Relaxed structures from a DFT study of Ru(C6H6) adsorbed on Ru(0001)

They can include metastable forms and reference structures, such as a clean host or a free molecule. Learned potentials proposed many of the starting structures, and made any amorphous part.

A slab (C6H6Ru65), relaxed in rev-vdW-DF2 with the first 32 atoms held:
77
Lattice="10.8425 0 0 -5.4212 9.3898 0 0 0 25" pbc="T T F"
Ru 0 1.565 6
Ru 2.711 1.565 6
Ru 5.421 1.565 6
Ru 8.132 1.565 6
Ru -1.355 3.912 6
Ru 1.355 3.912 6
Ru 4.066 3.912 6
Ru 6.777 3.912 6
Ru -2.711 6.26 6
Ru 0 6.26 6
Ru 2.711 6.26 6
Ru 5.421 6.26 6
Ru -4.066 8.607 6
Ru -1.355 8.607 6
Ru 1.355 8.607 6
Ru 4.066 8.607 6
Ru 1.355 0.783 8.138
Ru 4.066 0.783 8.138
Ru 6.777 0.783 8.138
Ru 9.487 0.783 8.138
Ru 0 3.13 8.138
Ru 2.711 3.13 8.138
Ru 5.421 3.13 8.138
Ru 8.132 3.13 8.138
Ru -1.355 5.477 8.138
Ru 1.355 5.477 8.138
Ru 4.066 5.477 8.138
Ru 6.777 5.477 8.138
Ru -2.711 7.825 8.138
Ru 0 7.825 8.138
Ru 2.711 7.825 8.138
Ru 5.421 7.825 8.138
Ru 0.008 1.561 10.264
Ru 2.721 1.565 10.282
Ru 5.425 1.563 10.282
Ru 8.135 1.56 10.267
Ru -1.351 3.907 10.267
Ru 1.362 3.909 10.263
Ru 4.071 3.903 10.282
Ru 6.783 3.909 10.265
Ru -2.707 6.258 10.266
Ru 0.007 6.258 10.267
Ru 2.718 6.255 10.264
Ru 5.422 6.254 10.269
Ru -4.061 8.609 10.269
Ru -1.349 8.604 10.265
Ru 1.362 8.607 10.267
Ru 4.073 8.603 10.269
Ru 1.373 0.79 12.34
Ru 4.067 0.766 12.338
Ru 6.771 0.786 12.342
Ru -0.002 3.124 12.335
Ru 2.705 3.133 12.337
Ru 5.436 3.137 12.338
Ru 8.139 3.122 12.337
Ru -1.35 5.475 12.328
Ru 1.36 5.482 12.335
Ru 4.067 5.458 12.34
Ru 6.769 5.484 12.336
Ru -2.72 7.828 12.336
Ru 0.011 7.823 12.337
Ru 9.492 0.921 12.37
Ru 2.593 7.752 12.37
Ru 5.534 7.759 12.365
Ru 4.057 8.613 14.198
H 0.934 0.236 15.937
H 7.453 0.699 15.947
H 9.748 1.713 15.931
H 3.792 6.113 15.935
H 6.085 7.132 15.918
H 1.767 7.593 15.925
C 8.333 0.056 15.997
C 9.632 0.63 15.983
C 3.909 7.195 15.99
C 5.205 7.773 15.975
C 2.763 8.035 15.979
C 5.359 9.185 15.991

A slab (C6H6Ru65), relaxed in rev-vdW-DF2 with the first 32 atoms held:
77
Lattice="10.8425 0 0 -5.4212 9.3898 0 0 0 25" pbc="T T F"
Ru 0 1.565 6
Ru 2.711 1.565 6
Ru 5.421 1.565 6
Ru 8.132 1.565 6
Ru -1.355 3.912 6
Ru 1.355 3.912 6
Ru 4.066 3.912 6
Ru 6.777 3.912 6
Ru -2.711 6.26 6
Ru 0 6.26 6
Ru 2.711 6.26 6
Ru 5.421 6.26 6
Ru -4.066 8.607 6
Ru -1.355 8.607 6
Ru 1.355 8.607 6
Ru 4.066 8.607 6
Ru 1.355 0.783 8.138
Ru 4.066 0.783 8.138
Ru 6.777 0.783 8.138
Ru 9.487 0.783 8.138
Ru 0 3.13 8.138
Ru 2.711 3.13 8.138
Ru 5.421 3.13 8.138
Ru 8.132 3.13 8.138
Ru -1.355 5.477 8.138
Ru 1.355 5.477 8.138
Ru 4.066 5.477 8.138
Ru 6.777 5.477 8.138
Ru -2.711 7.825 8.138
Ru 0 7.825 8.138
Ru 2.711 7.825 8.138
Ru 5.421 7.825 8.138
Ru 0.006 1.565 10.267
Ru 2.718 1.561 10.269
Ru 5.427 1.567 10.269
Ru 8.138 1.561 10.265
Ru -1.352 3.91 10.282
Ru 1.359 3.907 10.267
Ru 4.074 3.909 10.264
Ru 6.787 3.912 10.282
Ru -2.705 6.251 10.282
Ru 0.006 6.256 10.265
Ru 2.715 6.255 10.267
Ru 5.428 6.256 10.263
Ru -4.059 8.602 10.264
Ru -1.355 8.601 10.269
Ru 1.359 8.605 10.266
Ru 4.073 8.606 10.267
Ru 6.767 0.785 12.336
Ru 9.498 0.78 12.337
Ru -0.006 3.134 12.342
Ru 5.439 3.138 12.34
Ru 8.133 3.114 12.338
Ru -1.341 5.485 12.338
Ru 1.363 5.469 12.337
Ru 4.064 5.471 12.335
Ru 6.771 5.481 12.337
Ru -2.709 7.806 12.34
Ru -0.007 7.832 12.336
Ru 2.716 7.822 12.328
Ru 5.426 7.83 12.335
Ru 1.237 0.709 12.37
Ru 4.179 0.717 12.364
Ru 2.716 3.269 12.37
Ru 2.703 1.57 14.198
H 4.784 0.157 15.913
H 0.452 0.473 15.93
H 4.969 2.659 15.932
H 2.891 4.067 15.93
H -2.895 8.451 15.935
C 2.606 0.147 15.99
C 3.883 0.769 15.972
C 1.432 0.948 15.982
C 3.989 2.185 15.988
C 1.534 2.364 15.999
H 0.632 2.976 15.951
C 2.813 2.98 15.982

A slab (C6H6Ru65), relaxed in rev-vdW-DF2 with the first 32 atoms held:
77
Lattice="10.8425 0 0 -5.4212 9.3898 0 0 0 25" pbc="T T F"
Ru 0 1.565 6
Ru 2.711 1.565 6
Ru 5.421 1.565 6
Ru 8.132 1.565 6
Ru -1.355 3.912 6
Ru 1.355 3.912 6
Ru 4.066 3.912 6
Ru 6.777 3.912 6
Ru -2.711 6.26 6
Ru 0 6.26 6
Ru 2.711 6.26 6
Ru 5.421 6.26 6
Ru -4.066 8.607 6
Ru -1.355 8.607 6
Ru 1.355 8.607 6
Ru 4.066 8.607 6
Ru 1.355 0.783 8.138
Ru 4.066 0.783 8.138
Ru 6.777 0.783 8.138
Ru 9.487 0.783 8.138
Ru 0 3.13 8.138
Ru 2.711 3.13 8.138
Ru 5.421 3.13 8.138
Ru 8.132 3.13 8.138
Ru -1.355 5.477 8.138
Ru 1.355 5.477 8.138
Ru 4.066 5.477 8.138
Ru 6.777 5.477 8.138
Ru -2.711 7.825 8.138
Ru 0 7.825 8.138
Ru 2.711 7.825 8.138
Ru 5.421 7.825 8.138
Ru 0.001 1.559 10.269
Ru 2.714 1.563 10.266
Ru 5.428 1.564 10.267
Ru 8.139 1.56 10.264
Ru -1.348 3.908 10.269
Ru 1.361 3.914 10.269
Ru 4.072 3.909 10.265
Ru 6.783 3.912 10.267
Ru -2.707 6.255 10.267
Ru 0.008 6.256 10.264
Ru 2.721 6.26 10.282
Ru 5.425 6.258 10.282
Ru -4.06 8.604 10.265
Ru -1.351 8.602 10.267
Ru 1.362 8.604 10.263
Ru 4.071 8.598 10.282
Ru 1.348 0.789 12.336
Ru 4.071 0.78 12.328
Ru 6.781 0.788 12.335
Ru 9.488 0.763 12.34
Ru 2.701 3.133 12.336
Ru 5.432 3.128 12.337
Ru 1.373 5.485 12.34
Ru 4.067 5.461 12.338
Ru 6.771 5.481 12.342
Ru -2.703 7.817 12.337
Ru -0.002 7.819 12.335
Ru 2.705 7.828 12.337
Ru 5.436 7.832 12.338
Ru 0.113 3.064 12.365
Ru 8.014 3.057 12.37
Ru -1.35 5.616 12.37
Ru -1.364 3.918 14.198
H 9.137 1.43 15.939
H 0.618 2.376 15.918
H 7.159 2.973 15.93
H 0.966 4.86 15.933
H 7.502 5.459 15.947
H -1.015 6.401 15.928
C 9.288 2.508 15.992
C -0.241 3.044 15.976
C 8.168 3.383 15.982
C -0.043 4.452 15.989
C -2.481 4.789 15.997
C -1.164 5.322 15.981

A slab (C6H6Ru65), relaxed in rev-vdW-DF2 with the first 32 atoms held:
77
Lattice="10.8425 0 0 -5.4212 9.3898 0 0 0 25" pbc="T T F"
Ru 0 1.565 6
Ru 2.711 1.565 6
Ru 5.421 1.565 6
Ru 8.132 1.565 6
Ru -1.355 3.912 6
Ru 1.355 3.912 6
Ru 4.066 3.912 6
Ru 6.777 3.912 6
Ru -2.711 6.26 6
Ru 0 6.26 6
Ru 2.711 6.26 6
Ru 5.421 6.26 6
Ru -4.066 8.607 6
Ru -1.355 8.607 6
Ru 1.355 8.607 6
Ru 4.066 8.607 6
Ru 1.355 0.783 8.138
Ru 4.066 0.783 8.138
Ru 6.777 0.783 8.138
Ru 9.487 0.783 8.138
Ru 0 3.13 8.138
Ru 2.711 3.13 8.138
Ru 5.421 3.13 8.138
Ru 8.132 3.13 8.138
Ru -1.355 5.477 8.138
Ru 1.355 5.477 8.138
Ru 4.066 5.477 8.138
Ru 6.777 5.477 8.138
Ru -2.711 7.825 8.138
Ru 0 7.825 8.138
Ru 2.711 7.825 8.138
Ru 5.421 7.825 8.138
Ru -0.001 1.569 10.259
Ru 2.714 1.563 10.264
Ru 5.425 1.566 10.271
Ru 8.142 1.555 10.264
Ru -1.356 3.913 10.274
Ru 1.351 3.912 10.259
Ru 4.075 3.913 10.263
Ru 6.77 3.917 10.258
Ru -2.719 6.263 10.259
Ru 0.014 6.256 10.264
Ru 2.72 6.256 10.281
Ru 5.434 6.252 10.281
Ru -4.062 8.599 10.263
Ru -1.354 8.603 10.271
Ru 1.356 8.607 10.264
Ru 4.074 8.601 10.281
Ru 1.35 0.789 12.333
Ru 4.072 0.779 12.323
Ru 6.781 0.788 12.322
Ru 9.503 0.777 12.341
Ru 2.703 3.132 12.332
Ru 5.419 3.108 12.321
Ru 1.367 5.467 12.341
Ru 4.046 5.48 12.329
Ru -2.693 7.839 12.321
Ru -0.003 7.819 12.322
Ru 2.706 7.828 12.329
Ru 5.409 7.841 12.329
Ru 0.094 3.076 12.38
Ru 8.046 3.053 12.352
Ru -1.333 5.593 12.352
Ru 6.772 5.478 12.518
Ru -1.309 3.891 14.208
C 6.66 4.702 14.65
C 7.359 5.941 14.652
H 5.593 4.671 14.903
H 6.833 6.868 14.912
H 6.985 2.54 15.001
H -1.464 6.778 15.001
C 7.467 3.519 15.062
C -2.054 5.861 15.064
C 8.466 3.683 16.085
C -1.678 4.92 16.085
H 8.74 2.864 16.752
H -0.833 5.106 16.751
